Relaxed crystal structures

HfZr2O3 (P-62m), relaxed in r2SCAN:
{"group": "P-62m", "cell": {"a": 5.266, "c": 3.191}, "sites": [["Hf", "1a", 0, 0, 0], ["Zr", "2d", "1/3", "2/3", 0.5], ["O", "3f", 0.4003, 0, 0]]}

ZrO2 (Pbca), relaxed in r2SCAN:
{"group": "Pbca", "cell": {"a": 10.224, "b": 5.206, "c": 5.326}, "sites": [["Zr", "8c", 0.138, 0.0413, 0.1583], ["O", "8c", 0.0322, 0.3278, 0.3365], ["O", "8c", 0.2249, 0.7519, 0.4124]]}
